Relaxed structures: CN

In CN, a fraction x of the C atoms was replaced by Si. Every composition used one cell of 8 atoms with 4 of these sites, and the atoms and the lattice relaxed.

CN (Pnnm), relaxed in MS0 (VASP):
{"group": "Pnnm", "cell": {"a": 3.925, "b": 5.281, "c": 2.37}, "sites": [["C", "4g", 0.0481, 0.1449, 0], ["N", "4g", 0.2428, 0.1917, 0.5]]}

CN (Pnnm), relaxed in r2SCAN+D3(BJ) (our DFT code):
{"group": "Pnnm", "cell": {"a": 3.926, "b": 5.277, "c": 2.36}, "sites": [["C", "4g", 0.0496, 0.1458, 0], ["N", "4g", 0.2435, 0.1913, 0.5]]}

SiC3N4 (Pm), relaxed in r2SCAN+D3(BJ) (our DFT code):
{"group": "Pm", "cell": {"a": 4.128, "b": 2.482, "c": 5.774, "beta": 90.33}, "sites": [["C", "1a", 0.0604, 0, 0.8239], ["C", "1b", 0.4566, 0.5, 0.3761], ["C", "1b", 0.558, 0.5, 0.6391], ["N", "1a", 0.2686, 0, 0.341], ["N", "1a", 0.7435, 0, 0.6825], ["N", "1b", 0.2477, 0.5, 0.7793], ["N", "1b", 0.712, 0.5, 0.2103], ["Si", "1a", 0.9533, 0, 0.1478]]}

SiCN2 (Pmn21), relaxed in MS0 (VASP):
{"group": "Pmn2_1", "cell": {"a": 2.636, "b": 4.422, "c": 6.132}, "sites": [["C", "2a", 0, 0.7142, 0.8445], ["N", "2a", 0, 0.4616, 0.2967], ["N", "2a", 0, 0.9862, 0.7084], ["Si", "2a", 0, 0.7961, 0.1504]]}

SiCN2 (Pmn21), relaxed in r2SCAN+D3(BJ) (our DFT code):
{"group": "Pmn2_1", "cell": {"a": 2.628, "b": 4.424, "c": 6.102}, "sites": [["C", "2a", 0, 0.714, 0.8435], ["N", "2a", 0, 0.4615, 0.2968], ["N", "2a", 0, 0.986, 0.709], ["Si", "2a", 0, 0.7955, 0.1507]]}

Si3CN4 (Pm), relaxed in r2SCAN+D3(BJ) (our DFT code):
{"group": "Pm", "cell": {"a": 4.553, "b": 2.772, "c": 6.673, "beta": 91.25}, "sites": [["C", "1b", 0.4603, 0.5, 0.3503], ["N", "1a", 0.285, 0, 0.3047], ["N", "1a", 0.7438, 0, 0.6793], ["N", "1b", 0.2457, 0.5, 0.7794], ["N", "1b", 0.733, 0.5, 0.2384], ["Si", "1a", 0.0485, 0, 0.8379], ["Si", "1a", 0.9396, 0, 0.1809], ["Si", "1b", 0.5441, 0.5, 0.629]]}

SiN (Pnnm), relaxed in r2SCAN (our DFT code):
{"group": "Pnnm", "cell": {"a": 4.794, "b": 7.21, "c": 2.886}, "sites": [["N", "4g", 0.2165, 0.2245, 0.5], ["Si", "4g", 0.0378, 0.1614, 0]]}

SiN (Pnnm), relaxed in MS0 (VASP):
{"group": "Pnnm", "cell": {"a": 4.787, "b": 7.218, "c": 2.885}, "sites": [["N", "4g", 0.2159, 0.2245, 0.5], ["Si", "4g", 0.0373, 0.1612, 0]]}

SiN (Pnnm), relaxed in r2SCAN+D3(BJ) (our DFT code):
{"group": "Pnnm", "cell": {"a": 4.783, "b": 7.176, "c": 2.88}, "sites": [["N", "4g", 0.2195, 0.2234, 0.5], ["Si", "4g", 0.04, 0.1611, 0]]}
